Relaxed structures: amorphous SiO2/HfO2 with an oxide layer of 75% Ho and 25% Sc

Each slab has the added oxide between SiO2 below and HfO2 above. Learned potentials melted, quenched and relaxed it. DFT then relaxed only its middle, for up to 12 steps.

A slab (Hf24Ho6O108Sc2Si24), relaxed in r2SCAN:
164
Lattice="10.5 0 0 0 10.5 0 0 0 29" pbc="T T F"
O 7.487 4.775 5.255
O 4.785 4.361 5.364
O 6.222 2.207 5.527
O 2.153 3.563 5.724
O 9.976 4.324 5.689
O 9.567 6.902 5.72
Si 6.265 3.812 5.813
O 1.538 8.068 5.94
O 0.274 1.742 6.014
Si 8.825 5.439 6.018
O 9.984 9.557 6.109
O 6.051 10.086 6.087
O 8.296 1.01 6.181
Si 3.409 4.463 6.247
Si 0.625 3.317 6.258
O 2.889 5.972 6.269
O 4.306 8.141 6.344
Si 6.728 1.001 6.511
Si 10.488 8.053 6.458
Si 9.77 0.587 6.602
Si 2.859 7.511 6.709
Si 5.507 8.925 7.09
O 6.395 3.799 7.434
O 8.242 5.737 7.505
O 6.797 7.999 7.528
O 0.604 3.731 7.813
O 3.838 4.085 7.781
O 6.477 1.127 8.139
O 0.049 7.833 8.11
O 9.853 0.628 8.209
Si 7.15 6.618 8.322
O 2.609 7.785 8.293
Si 5.287 4.387 8.443
O 4.895 9.647 8.409
O 5.663 5.964 8.509
Si 1.274 8.107 9.144
Si 5.676 0.246 9.318
Si 0.623 3.374 9.38
Si 0.271 0.539 9.524
O 1.239 1.863 9.566
O 7.975 6.998 9.627
O 1.102 9.66 9.657
O 5.557 3.706 9.866
O 9.613 3.286 10.028
O 1.363 4.512 10.22
O 6.725 9.937 10.266
O 4.629 0.977 10.36
O 1.379 7.145 10.426
O 9.732 0.763 10.79
Si 9.093 2.27 11.164
Si 6.459 3.808 11.197
Si 1.717 5.759 11.197
Si 7.793 6.674 11.184
O 7.45 2.469 11.321
O 7.404 5.096 11.263
O 3.27 5.496 11.573
O 6.567 7.594 11.663
Si 6.368 9.203 11.71
Si 4.226 0.52 11.942
O 9.173 7.05 11.906
O 4.771 9.469 11.981
O 2.672 0.676 12.398
O 5.343 3.918 12.368
O 0.92 5.841 12.595
O 9.586 2.313 12.697
Si 4.205 5.059 12.819
O 7.333 9.793 12.825
O 5.227 1.307 12.993
Si 9.996 6.434 13.189
Ho 0.653 0.906 13.293
O 4.96 6.282 13.44
Ho 7.651 1.209 13.619
O 9.133 5.226 13.719
O 3.498 4.116 13.96
O 10.298 7.644 14.249
Sc 5.095 2.713 14.362
O 9.423 0.289 14.602
O 7.011 3.113 14.583
O 0.82 2.133 15.021
Ho 5.718 6.936 15.25
O 4.72 9.062 15.259
Sc 9.342 8.957 15.415
Ho 8.695 4.236 15.468
O 6.661 0.687 15.553
O 7.263 8.633 15.628
Ho 2.19 3.715 15.655
O 3.843 2.123 15.829
Ho 2.611 8.429 15.793
Si 6.076 9.718 15.85
O 0.83 9.756 15.821
O 0.426 5.018 15.929
O 7.439 5.884 16.015
O 3.657 6.501 16.048
Hf 0.19 1.023 16.581
O 9.032 2.23 17.102
O 2.974 9.802 17.384
O 9.074 10.142 17.371
O 1.853 1.902 17.491
O 5.777 10.028 17.481
Hf 3.874 1.151 17.576
O 5.672 7.345 17.635
O 5.717 2.089 17.687
O 2.321 4.667 17.69
O 9.067 4.819 17.729
O 5.604 4.868 17.736
Hf 0.418 5.882 17.672
Hf 7.433 1.047 17.765
O 1.855 7.407 17.829
O 9.49 7.408 17.782
Hf 3.942 6.109 18.029
Hf 7.422 6.151 18.007
Hf 2.386 8.955 19.132
Hf 9.113 8.962 19.058
O 3.793 2.371 19.203
Hf 2.01 3.326 19.218
Hf 9.173 3.442 19.201
Hf 5.629 3.493 19.179
Hf 5.679 8.765 19.152
O 7.506 2.353 19.328
O 0.278 2.343 19.422
O 3.938 7.627 19.414
O 7.46 7.715 19.364
O 0.486 9.685 19.501
O 7.448 10.23 19.486
O 7.378 4.884 19.649
O 0.461 4.958 19.55
O 4.022 10.195 19.621
O 3.946 4.85 19.693
O 2.193 3.738 21.273
O 5.695 3.735 21.271
O 9.19 3.737 21.27
O 2.197 8.988 21.277
O 5.691 8.986 21.271
O 9.192 8.986 21.274
O 2.192 1.016 21.469
O 5.691 1.014 21.47
O 9.192 1.013 21.468
O 2.193 6.266 21.468
O 5.693 6.263 21.465
O 9.193 6.265 21.468
Hf 0.442 5.153 21.755
Hf 3.942 5.151 21.754
Hf 7.442 5.151 21.754
Hf 0.442 10.402 21.758
Hf 3.941 10.401 21.759
Hf 7.44 10.401 21.756
Hf 2.192 2.488 22.858
Hf 5.692 2.489 22.858
Hf 9.191 2.489 22.855
Hf 2.194 7.737 22.86
Hf 5.693 7.738 22.856
Hf 9.193 7.738 22.859
O 0.439 3.785 23.229
O 3.943 3.784 23.23
O 7.442 3.785 23.232
O 0.441 9.034 23.233
O 3.946 9.033 23.235
O 7.44 9.034 23.23
O 0.442 1.343 23.282
O 3.94 1.342 23.284
O 7.442 1.343 23.28
O 0.443 6.592 23.282
O 3.944 6.59 23.28
O 7.443 6.592 23.28

A slab (Hf24Ho6O108Sc2Si24), relaxed in r2SCAN:
164
Lattice="10.5 0 0 0 10.5 0 0 0 29" pbc="T T F"
O 8.751 1.072 5.167
O 0.899 1.515 5.284
O 9.747 3.645 5.375
O 7.981 8.925 5.445
O 6.188 0.344 5.645
O 3.649 1.097 5.699
O 9.071 6.394 5.651
Si 9.928 2.061 5.755
Si 7.746 10.481 5.885
O 7.373 4.471 6.024
Si 8.949 4.845 6.156
Si 2.13 1.106 6.283
Si 8.864 7.868 6.326
O 10.311 8.581 6.405
Si 5.07 1.144 6.497
O 5.533 2.681 6.664
O 1.906 10.106 6.859
Si 6.373 3.944 7.174
O 9.815 1.931 7.384
O 2.064 2.247 7.416
O 8.029 0.079 7.49
O 5.334 5.141 7.515
Si 0.784 9.171 7.542
O 9.45 4.824 7.713
O 8.181 7.773 7.811
O 4.922 0.519 7.997
O 1.421 7.861 8.228
Si 9.256 0.728 8.323
O 7.304 3.575 8.468
O 10.433 10.126 8.555
O 3.167 4.187 8.664
Si 4.35 5.271 8.784
Si 2.384 2.801 8.879
O 3.718 6.763 8.863
Si 8.486 4.556 9.005
Si 2.28 7.262 9.446
Si 8.13 7.505 9.408
O 7.814 5.92 9.52
Si 4.595 0.829 9.571
O 8.713 1.2 9.731
O 3.25 1.713 9.667
O 1.084 3.048 9.759
O 5.204 4.981 10.123
O 1.537 6.021 10.205
O 9.26 3.967 10.28
O 7.108 8.361 10.349
O 5.681 1.687 10.42
O 9.375 7.889 10.41
O 4.387 9.981 10.392
O 2.453 8.337 10.605
Si 0.064 3.297 10.947
Si 8.788 1.202 11.342
Si 3.43 9.295 11.496
Si 8.281 8.544 11.617
O 10.204 1.922 11.721
Si 4.845 4.932 11.672
Si 1.756 5.602 11.764
Si 6.093 2.132 11.918
O 7.699 2.273 11.863
O 3.254 5.008 11.922
O 8.619 10.184 11.875
O 0.626 4.396 12.031
O 5.388 3.557 12.34
O 4.347 8.313 12.405
O 2.432 10.122 12.398
O 5.617 6.05 12.551
O 6.969 8.41 12.812
O 1.361 6.654 12.887
O 9.305 7.983 12.894
O 5.818 1.133 13.146
Si 5.579 7.618 13.142
Ho 1.014 8.857 13.377
Ho 9.646 5.827 13.5
O 7.909 4.9 14.304
Sc 8.284 9.385 14.337
O 8.253 1.035 14.479
Si 6.612 1.217 14.612
O 5.381 7.3 14.705
Ho 5.459 4.844 14.781
O 10.239 9.949 14.759
O 2.164 8.511 15.132
O 6.368 2.709 15.204
O 3.361 4.607 15.323
O 10.456 6.313 15.298
O 6.269 10.275 15.262
O 10.057 3.147 15.36
O 8.041 8.135 15.73
Hf 9.982 1.208 15.819
O 1.609 1.146 15.895
Ho 2.189 6.417 15.918
Hf 8.22 3.788 15.953
Ho 2.373 3.092 16.639
O 6.428 4.967 16.611
Ho 5.776 8.633 16.563
Hf 1.841 9.727 16.656
Sc 9.29 6.993 16.807
O 8.37 1.969 17.073
O 3.812 10.076 17.067
O 3.91 7.262 17.201
O 0.63 7.869 17.371
O 0.005 0.109 17.508
O 1.607 5.045 17.486
O 8.786 5.001 17.471
O 3.917 2.227 17.937
O 7.489 7.345 18.024
O 7.14 10.135 18.306
O 0.692 2.699 18.389
Hf 6.918 5.296 18.478
O 4.777 5.045 18.663
Hf 7.562 1.527 18.835
O 1.964 9.594 18.866
Hf 4.005 0.104 18.984
O 6.753 3.392 19.093
Hf 4.156 6.937 19.088
O 5.068 8.83 19.137
Hf 0.632 0.894 19.218
Hf 0.894 4.57 19.228
Hf 0.581 7.975 19.37
Hf 4.408 3.265 19.529
O 10.052 6.237 19.587
Hf 7.36 8.595 19.551
O 9.344 8.839 19.699
O 5.596 1.273 19.804
O 2.287 6.75 19.833
O 2.548 1.239 19.923
O 9.272 1.325 19.868
O 2.588 3.916 19.862
O 6.114 6.696 19.925
O 0.676 5.063 21.492
O 4.168 5.055 21.489
O 7.67 5.056 21.487
O 0.669 10.312 21.487
O 4.17 10.307 21.484
O 7.674 10.306 21.485
O 0.672 2.34 21.678
O 4.171 2.333 21.681
O 7.673 2.333 21.681
O 0.673 7.588 21.68
O 4.171 7.582 21.683
O 7.673 7.582 21.681
Hf 2.419 1.222 21.967
Hf 5.921 1.22 21.968
Hf 9.423 1.22 21.97
Hf 2.421 6.47 21.975
Hf 5.921 6.469 21.972
Hf 9.424 6.471 21.971
Hf 0.672 3.806 23.073
Hf 4.171 3.804 23.072
Hf 7.672 3.804 23.07
Hf 0.673 9.058 23.071
Hf 4.173 9.056 23.069
Hf 7.673 9.055 23.07
O 5.92 5.097 23.445
O 9.419 5.098 23.442
O 5.921 10.348 23.441
O 9.42 10.349 23.445
O 2.42 10.35 23.439
O 2.42 2.656 23.496
O 5.922 2.656 23.495
O 9.424 2.657 23.498
O 2.422 5.099 23.451
O 2.422 7.91 23.499
O 5.922 7.907 23.495
O 9.423 7.907 23.498

A slab (Hf24Ho6O108Sc2Si24), relaxed in r2SCAN:
164
Lattice="10.5 0 0 0 10.5 0 0 0 30" pbc="T T F"
O 8.5 3.417 5.332
O 6.526 1.433 5.851
Si 7.221 2.867 6.252
O 3.839 0.305 6.42
O 5.876 3.805 6.465
Si 9.366 3.855 6.722
Si 5.399 0.698 6.817
O 0.466 3.497 6.942
O 9.153 5.465 6.874
O 6.089 9.77 7.085
O 1.533 9.385 7.271
Si 2.679 0.043 7.568
O 8.234 2.994 7.604
O 3.312 3.668 7.565
O 7.688 7.738 7.662
O 1.906 1.447 7.8
Si 4.943 3.433 7.775
Si 1.785 3.06 7.867
O 5.182 1.82 8.007
Si 8.811 6.591 7.995
O 10.291 7.312 8.187
Si 6.584 8.789 8.252
Si 1.046 8.331 8.45
O 2.461 7.602 8.894
O 5.242 8.067 8.875
O 3.459 9.999 8.914
O 5.672 4.279 8.955
O 8.081 5.749 9.192
O 7.314 9.8 9.301
O 1.367 3.552 9.363
Si 3.756 8.474 9.446
O 0.505 9.265 9.664
Si 5.319 4.103 10.569
Si 8.862 5.636 10.684
O 4.132 3.006 10.842
Si 0.718 3.883 10.763
O 9.595 4.143 10.799
O 10.162 6.61 10.78
Si 7.691 9.855 10.855
O 3.929 8.458 11.025
O 8.06 0.902 11.14
O 6.71 3.455 11.121
Si 0.102 9.228 11.225
O 1.568 5.129 11.292
O 8.991 8.988 11.289
O 4.759 5.405 11.381
O 5.69 1.162 11.687
O 6.541 9.088 11.72
O 2.8 1.03 11.793
Si 7.101 2.03 11.828
Si 4.218 1.796 11.935
O 0.763 2.731 11.891
O 0.385 0.135 11.978
Si 0.925 6.467 11.988
O 1.052 8.164 12.018
O 8.043 5.766 12.077
Si 5.014 8.744 12.188
Si 1.347 1.328 12.436
Si 4.165 6.064 12.781
O 2.628 6.578 12.901
O 5.201 7.333 13.015
O 7.872 2.425 13.18
O 4.399 9.773 13.216
O 0.048 6.13 13.335
O 4.337 2.247 13.473
Ho 9.145 4.167 13.509
Ho 8.255 7.272 13.788
O 1.246 1.545 14.046
O 4.503 5.115 14.052
O 9.69 8.8 14.059
Ho 1.265 8.005 14.438
O 6.229 0.653 14.83
Si 4.984 1.652 14.851
Ho 8.424 10.402 14.877
O 6.991 8.676 15.006
Sc 5.065 9.3 15.016
O 2.599 3.627 15.093
O 8.432 5.482 15.12
O 0.044 3.692 15.212
Si 1.315 2.657 15.255
Si 4.054 4.246 15.335
O 3.849 0.734 15.59
O 5.239 3.117 15.551
O 3.279 8.273 15.589
O 8.589 1.653 16.056
O 0.428 6.897 16.138
O 1.1 9.568 16.137
O 1.449 1.824 16.635
O 4.188 5.045 16.726
Hf 9.928 5.18 16.721
O 8.943 9.303 16.798
O 6.161 6.814 16.948
Hf 2.856 10.095 16.925
Sc 6.531 4.871 17.011
O 4.831 9.286 17.247
Ho 4.034 7.137 17.4
Hf 0.065 8.426 17.449
O 8.39 4.123 17.5
Ho 6.985 8.712 17.468
Hf 8.018 2.086 17.761
O 0.711 4.276 17.934
O 6.148 2.922 17.978
O 2.164 8.41 18.317
O 9.623 6.685 18.355
O 7.01 0.366 18.474
Hf 1.228 2.523 18.512
O 2.579 0.577 18.681
O 9.767 1.586 18.804
O 6.149 5.235 18.966
O 3.054 3.036 19.314
O 9.964 9.032 19.445
Hf 4.969 3.493 19.475
O 4.189 7.16 19.724
O 6.628 8.374 19.668
Hf 6.297 10.337 20.19
Hf 9.718 7.167 20.301
Hf 2.61 8.157 20.317
Hf 10.098 0.355 20.356
O 5.088 1.683 20.36
Hf 3.034 1.132 20.531
O 1.084 1.854 20.527
Hf 6.106 6.467 20.458
O 1.129 6.856 20.636
O 4.285 9.837 20.814
O 8.105 6.126 20.861
O 1.423 9.905 20.915
O 4.824 4.831 20.978
O 8.178 10.461 20.953
O 2.894 3.194 22.514
O 6.39 3.198 22.517
O 9.896 3.201 22.513
O 2.895 8.446 22.505
O 6.395 8.449 22.51
O 9.895 8.451 22.514
O 2.896 0.472 22.708
O 6.397 0.477 22.703
O 9.896 0.477 22.7
O 2.895 5.72 22.701
O 6.396 5.724 22.704
O 9.894 5.728 22.711
Hf 1.142 4.609 22.996
Hf 4.645 4.605 22.995
Hf 8.146 4.612 22.998
Hf 1.145 9.86 22.992
Hf 4.647 9.859 22.992
Hf 8.146 9.86 22.992
Hf 2.896 1.943 24.098
Hf 6.396 1.942 24.098
Hf 9.897 1.944 24.094
Hf 2.896 7.193 24.089
Hf 6.396 7.196 24.093
Hf 9.896 7.198 24.099
O 1.144 0.794 24.521
O 4.648 0.796 24.519
O 8.147 0.795 24.52
O 1.142 3.236 24.47
O 4.641 3.238 24.474
O 8.147 3.236 24.468
O 1.147 6.047 24.522
O 4.645 6.047 24.515
O 8.143 6.048 24.527
O 1.148 8.488 24.465
O 4.645 8.488 24.463
O 8.145 8.49 24.466

A slab (Hf24Ho6O108Sc2Si24), relaxed in r2SCAN:
164
Lattice="10.5 0 0 0 10.5 0 0 0 29" pbc="T T F"
O 1.021 2.878 5.323
O 8.848 3.365 5.303
O 9.662 0.844 5.454
O 3.728 3.622 5.489
O 1.872 5.429 5.51
O 8.555 5.945 5.533
O 8.934 8.699 5.451
O 5.6 1.878 5.791
Si 10.038 2.383 5.843
O 6.349 4.383 5.785
Si 2.183 3.877 5.919
Si 7.954 4.515 6.049
O 3.03 7.819 6.137
Si 5.149 3.364 6.237
Si 8.817 10.15 6.185
Si 9.135 7.288 6.252
O 4.617 9.996 6.306
O 7.244 10.468 6.302
O 0.26 7.228 6.43
Si 1.817 6.752 6.465
Si 5.798 0.552 6.682
Si 4.233 8.568 6.972
O 5.679 7.827 7.167
O 10.024 2.492 7.471
O 2.139 3.711 7.539
O 8.223 7.359 7.611
O 8.171 4.303 7.665
O 9.385 9.998 7.687
O 4.959 3.397 7.865
O 2.187 6.271 7.977
O 5.723 0.973 8.264
Si 6.803 7.678 8.336
Si 9.48 3.697 8.413
O 0.044 4.913 8.515
O 3.749 8.803 8.486
O 1.15 9.013 8.484
Si 1.66 4.864 8.572
Si 4.815 2.173 8.87
O 3.226 1.824 9.018
Si 10.202 9.527 8.968
O 6.72 8.93 9.422
O 6.312 6.602 9.511
Si 2.472 8.869 9.472
O 9.15 3.079 9.828
O 9.524 8.297 9.807
O 10.268 0.261 10.028
O 2.237 4.224 9.995
Si 3.084 2.841 10.305
O 4.795 2.973 10.366
O 2.52 7.565 10.446
O 2.536 10.144 10.456
Si 6.296 7.859 10.619
Si 9.115 3.2 11.444
Si 9.125 8.046 11.373
O 4.943 8.062 11.449
Si 9.97 0.337 11.637
O 2.606 2.04 11.589
O 7.544 7.606 11.605
O 3.876 5.677 11.742
Si 3.526 7.252 11.744
Si 2.396 0.418 11.871
O 7.783 3.991 11.871
O 9.109 1.657 11.979
O 9.923 6.815 11.983
O 10.275 4.102 12.075
O 9.205 9.496 12.093
Ho 5.723 4.596 12.219
O 0.881 0.39 12.422
Ho 1.336 5.555 12.678
O 3.467 10.24 12.85
O 2.623 7.483 13.053
Sc 8.797 5.469 13.196
O 4.842 3.459 13.685
O 6.879 5.475 13.87
O 2.223 4.048 14.006
O 5.527 0.617 14.222
Si 3.977 0.265 14.335
O 10.413 5.736 14.29
O 2.957 1.573 14.432
Si 3.465 3.131 14.479
O 0.906 9.46 15.006
Sc 2.284 8.248 15.201
O 8.858 0.128 15.328
Hf 7.152 0.977 15.357
O 3.677 9.755 15.546
Ho 0.437 0.905 15.633
O 7.471 2.862 15.738
Ho 6.043 4.471 15.704
O 10.263 3.029 15.834
O 2.714 6.336 15.85
Ho 1.069 4.782 15.853
O 3.935 3.35 15.998
O 6.879 0.523 17.175
O 7.589 4.912 17.314
O 2.006 1.241 17.363
Hf 8.945 3.179 17.437
O 2.176 8.321 17.417
O 4.967 5.039 17.534
O 9.816 1.202 17.619
O 10.125 4.95 17.568
O 7.382 7.958 17.559
O 10.009 8.003 17.617
O 4.546 1.173 17.743
O 2.287 4.568 17.721
O 4.657 8.18 17.671
Ho 8.646 9.771 17.719
Hf 3.406 6.505 17.805
Hf 3.467 9.91 17.867
Hf 3.366 2.814 18.001
Hf 8.676 6.501 18.084
O 7.194 2.825 18.759
Hf 6.104 1.084 19.08
Hf 0.728 1.163 19.12
Hf 6.133 4.69 19.137
Hf 6.07 8.149 19.147
Hf 0.846 8.245 19.098
Hf 0.88 4.689 19.23
O 1.973 6.508 19.262
O 2.003 10.008 19.285
O 9.916 3.074 19.408
O 7.207 9.906 19.401
O 1.948 2.826 19.46
O 7.265 6.361 19.524
O 4.714 3.049 19.55
O 4.702 6.413 19.611
O 4.68 9.895 19.569
O 10.001 9.915 19.563
O 9.98 6.41 19.659
O 0.594 1.189 21.243
O 0.594 4.684 21.247
O 0.594 8.19 21.245
O 5.846 1.192 21.263
O 5.844 4.691 21.262
O 5.847 8.186 21.261
O 3.318 1.188 21.45
O 8.565 1.185 21.447
O 8.565 4.687 21.44
O 8.566 8.185 21.437
O 3.32 4.685 21.452
O 3.321 8.19 21.451
Hf 4.436 2.936 21.748
Hf 9.683 2.937 21.725
Hf 4.437 6.438 21.745
Hf 9.685 6.436 21.725
Hf 4.435 9.939 21.744
Hf 9.683 9.936 21.724
Hf 1.842 1.186 22.833
Hf 7.101 1.184 22.844
Hf 1.846 4.683 22.835
Hf 7.102 4.686 22.841
Hf 1.845 8.187 22.832
Hf 7.103 8.183 22.84
O 0.551 2.936 23.2
O 5.807 2.94 23.221
O 0.552 6.437 23.199
O 5.806 6.437 23.221
O 0.55 9.942 23.198
O 5.806 9.939 23.216
O 2.993 2.933 23.269
O 8.25 2.937 23.258
O 2.992 6.436 23.262
O 8.25 6.436 23.256
O 2.991 9.937 23.265
O 8.249 9.93 23.258

A slab (Hf24Ho6O108Sc2Si24), relaxed in r2SCAN:
164
Lattice="10.5 0 0 0 10.5 0 0 0 29" pbc="T T F"
O 0.058 4.29 5.221
O 0.013 8.662 5.213
O 9.067 2.102 5.33
O 8.322 10.027 5.292
O 1.52 6.485 5.464
O 8.272 7.332 5.487
O 6.614 1.457 5.611
O 2.605 4.09 5.586
O 2.578 8.879 5.553
O 8.034 4.657 5.684
Si 9.26 3.594 5.89
Si 1.286 8.006 5.942
Si 9.034 8.709 5.863
Si 8.101 0.973 5.966
Si 1.323 4.971 5.961
O 4.821 10.1 5.976
O 4.25 2.17 6.07
O 4.728 7.453 6.107
O 4.949 4.838 6.409
Si 3.943 8.838 6.403
Si 5.319 1.043 6.466
Si 3.852 3.66 6.499
Si 8.076 6.075 6.49
Si 5.199 6.271 7.113
O 6.773 6.34 7.374
O 9.481 3.463 7.507
O 9.126 8.83 7.487
O 8.233 0.871 7.589
O 1.112 4.947 7.589
O 9.29 6.03 7.572
O 1.049 8.034 7.554
O 3.565 8.89 7.982
O 5.707 0.946 8.057
O 3.523 3.583 8.059
Si 10.117 4.784 8.211
Si 10.39 8.672 8.49
O 4.507 6.543 8.561
Si 7.152 0.854 8.808
O 1.491 1.993 8.836
O 0.244 10.233 8.765
Si 3.606 7.77 9.169
Si 2.638 3.067 9.33
O 7.231 9.933 9.575
Si 0.634 0.939 9.725
O 9.812 4.83 9.73
O 2.254 7.12 9.698
O 7.384 2.103 9.82
O 10.386 8.019 9.968
O 2.137 4.332 10.148
Ho 6.69 8.018 10.132
O 9.895 1.69 10.419
O 4.511 8.313 10.388
O 3.419 2.274 10.633
O 1.595 0.389 10.918
Si 1.132 7.355 10.87
Si 8.5 2.276 10.995
O 8.21 6.595 11.035
Si 9.312 5.325 11.232
O 8.645 3.792 11.513
O 0.388 6.041 11.477
Si 2.743 1.199 11.733
O 1.961 8.073 12.048
O 8.04 1.332 12.245
Ho 2.644 4.175 12.165
O 6.41 8.115 12.246
O 3.794 0.239 12.414
Ho 4.021 8.662 12.524
O 2.008 2.216 12.837
O 9.148 5.598 12.991
Hf 8.152 7.542 13.003
O 8.866 9.373 12.989
Si 8.476 0.386 13.464
O 1.544 5.311 13.682
O 4.191 4.158 13.781
Si 10.452 5.605 14.026
O 4.335 6.894 14.121
O 9.647 1.046 14.374
O 10.196 7.167 14.448
O 7.317 0.302 14.65
O 6.77 3.819 14.845
O 7.091 7.463 14.784
O 5.015 9.239 14.769
Ho 1.158 1.901 14.971
Si 5.198 3.61 14.961
O 10.124 4.395 15.025
Si 5.426 7.665 15.007
Sc 3.033 5.44 15.112
O 1.525 10.261 15.106
O 4.767 2.061 15.33
Hf 0.667 8.617 15.557
Hf 5.637 0.364 15.818
O 2.235 3.701 16.002
O 2.013 7.059 16.021
Ho 8.474 3.775 16.125
O 9.235 8.985 16.14
Sc 8.769 0.481 16.32
O 4.656 4.543 16.256
O 10.114 2.059 16.608
O 5.48 7.253 16.571
O 7.248 1.829 16.915
Hf 7.661 7.768 16.898
O 6.792 9.602 17.142
O 7.838 5.678 17.242
O 4.37 10.482 17.447
O 1.071 8.958 17.577
O 2.112 1.549 17.66
Hf 3.158 3.395 17.714
O 0.242 5.766 18.049
Hf 1.895 6.866 18.02
Ho 5.479 5.614 18.118
O 3.256 5.434 18.262
O 9.252 0.366 18.399
Hf 2.588 10.1 18.359
Hf 0.179 2.096 18.529
O 5.091 3.153 18.497
O 9.073 3.492 18.51
O 9.009 7.725 18.487
O 3.581 8.3 18.606
Hf 6.97 2.35 18.803
O 6.473 7.521 18.817
Hf 5.463 9.203 18.773
Hf 9.032 5.63 18.995
O 1.669 3.514 19.262
Hf 9.898 9.242 19.323
O 6.224 0.541 19.403
O 0.938 0.232 19.478
O 7.015 4.488 19.538
O 1.023 7.744 19.702
O 3.252 10.182 20.528
O 8.043 1.881 20.58
O 0.174 2.226 20.776
O 10.425 5.46 20.819
O 8.214 6.58 20.941
O 8.386 9.41 20.997
O 4.797 5.794 21.057
O 5.701 9.168 21.138
Hf 1.59 0.617 21.338
Hf 1.305 3.963 21.303
Hf 6.289 4.275 21.324
Hf 6.731 0.514 21.406
O 5.594 2.353 21.479
Hf 1.196 7.224 21.56
O 0.738 9.193 21.674
O 2.617 2.513 21.83
Hf 6.868 7.697 22.086
Hf 9.288 2.199 22.248
O 2.233 5.419 22.309
O 7.922 3.694 22.37
Hf 9.077 5.506 22.466
Hf 4.076 9.334 22.541
Hf 9.461 9.477 22.707
O 6.799 5.77 22.772
O 2.78 7.747 22.767
O 0.109 0.749 22.859
O 8.111 0.655 22.914
Hf 4.203 2.104 22.911
O 10.384 3.887 22.891
Hf 4.087 6.007 22.872
O 5.395 0.414 23.032
O 10.16 7.167 22.952
O 2.881 0.396 23.071
O 5.165 7.72 23.305
O 4.534 4.054 23.386
O 7.927 8.455 23.479

A slab (Hf24Ho6O108Sc2Si24), relaxed in r2SCAN:
164
Lattice="10.5 0 0 0 10.5 0 0 0 29" pbc="T T F"
O 4.976 3.59 5.262
O 7.311 4.863 5.313
O 5.118 6.359 5.322
O 6.064 8.851 5.374
O 5.819 0.955 5.463
O 8.28 0.032 5.595
O 0.345 1.408 5.641
O 8.697 2.614 5.568
O 3.318 1.573 5.74
Si 5.746 4.946 5.778
Si 4.845 2.131 6.014
O 3.46 8.271 5.977
Si 6.719 10.214 5.999
Si 9.296 1.217 6.144
Si 8.514 4.124 6.126
O 9.864 5.05 6.071
Si 5.002 7.804 6.052
Si 1.825 1.175 6.318
O 1.703 10.051 6.324
O 1.164 7.209 6.529
Si 2.095 8.552 6.804
Si 0.31 5.913 7.103
O 5.679 4.941 7.411
O 5.481 2.404 7.524
O 1.847 2.175 7.606
O 7.958 3.794 7.622
O 6.62 9.999 7.636
O 5.318 7.782 7.652
O 9.252 0.925 7.774
O 1.253 4.799 7.835
Si 6.4 3.652 8.095
O 9.771 6.56 8.128
O 2.117 8.838 8.402
Si 1.799 3.466 8.585
Si 5.643 9.071 8.585
O 8.858 8.914 8.803
O 4.357 10.012 8.903
Si 9.301 10.448 9.05
O 3.211 3.999 9.245
O 0.389 0.058 9.347
Si 9.14 7.389 9.396
O 6.447 3.314 9.627
Si 3.035 9.405 9.608
O 1.078 2.694 9.871
O 5.127 5.819 9.99
O 7.783 6.652 10.003
O 6.205 8.519 9.981
Si 1.141 1.124 10.272
O 2.551 0.298 10.475
O 8.659 0.502 10.469
Si 3.939 4.762 10.533
O 3.444 8.207 10.528
Si 6.216 6.901 10.551
O 10.223 7.586 10.604
Si 6.098 2.809 11.131
O 5.853 1.264 11.435
O 4.73 3.663 11.455
O 2.84 5.451 11.497
O 0.473 1.017 11.766
O 7.397 3.43 11.889
Si 9.39 0.495 11.954
Ho 5.939 9.684 12.045
O 5.762 7.226 12.062
Si 0.055 8.163 12.098
Sc 3.428 7.474 12.354
O 1.554 8.67 12.395
O 9.589 9.451 12.395
O 9.994 3.766 12.746
Ho 2.446 0.181 13.011
O 8.722 1.481 13.017
Si 8.539 3.156 13.005
O 4.062 9.371 12.964
O 10.279 6.939 13.119
Ho 1.476 4.391 13.291
O 2.492 2.369 13.602
O 7.229 9.499 13.59
O 2.75 6.282 13.936
O 7.795 3.712 14.351
O 8.184 6.638 14.64
Si 9.808 6.639 14.65
O 0.011 5.266 15.072
Hf 6.858 5.217 15.195
O 2.858 0.124 15.265
Ho 7.591 8.874 15.403
Ho 3.346 2.426 15.558
O 2.178 4.185 15.642
O 4.881 4.643 15.658
O 10.12 7.895 15.671
Hf 3.181 5.92 15.77
O 6.147 7.239 16.066
O 3.486 7.991 16.059
O 6.278 0.026 16.218
Si 2.931 9.461 16.354
O 7.295 4.604 16.948
Ho 0.444 4.317 17.075
O 1.993 2.072 17.309
O 1.648 6.33 17.285
O 1.578 9.469 17.308
O 4.676 2.508 17.641
O 9.742 2.463 17.618
O 9.479 9.618 17.639
O 3.991 9.759 17.629
O 9.556 6.046 17.7
Hf 0.097 7.767 17.695
Hf 5.266 7.755 17.745
O 4.113 5.946 17.75
Hf 5.62 0.61 17.892
Sc 0.395 0.825 17.918
Hf 5.567 4.444 18.033
O 6.494 9.157 18.532
O 6.404 6.397 18.715
O 7.242 1.062 18.9
O 1.808 4.219 18.966
Hf 2.978 2.471 19.113
Hf 8.538 2.593 19.224
Hf 8.252 5.812 19.197
Hf 2.667 6.031 19.198
Hf 8.284 9.698 19.23
O 7.045 3.966 19.335
Hf 2.722 9.503 19.334
O 1.485 7.819 19.362
O 1.716 0.755 19.451
O 4.077 7.83 19.604
O 9.169 7.788 19.555
O 4.269 0.738 19.679
O 9.594 0.782 19.716
O 4.248 4.226 19.685
O 9.567 4.294 19.739
O 3.068 2.519 21.341
O 8.319 2.515 21.34
O 3.07 6.012 21.336
O 8.318 6.017 21.336
O 3.068 9.529 21.333
O 8.316 9.527 21.332
O 0.343 2.518 21.539
O 5.593 2.514 21.53
O 0.34 6.014 21.533
O 5.592 6.01 21.536
O 0.341 9.519 21.529
O 5.59 9.514 21.533
Hf 4.474 0.765 21.822
Hf 9.725 0.767 21.824
Hf 4.475 4.261 21.827
Hf 9.727 4.264 21.827
Hf 4.481 7.763 21.823
Hf 9.728 7.767 21.82
Hf 1.811 2.516 22.927
Hf 7.058 2.512 22.922
Hf 1.813 6.014 22.918
Hf 7.063 6.011 22.921
Hf 1.812 9.519 22.917
Hf 7.063 9.516 22.918
O 3.101 0.767 23.295
O 5.907 0.765 23.347
O 8.35 0.764 23.297
O 3.103 4.266 23.299
O 8.35 4.266 23.296
O 0.666 7.767 23.341
O 3.104 7.768 23.288
O 5.916 7.762 23.348
O 8.355 7.768 23.289
O 0.659 0.764 23.351
O 0.662 4.268 23.353
O 5.911 4.26 23.352
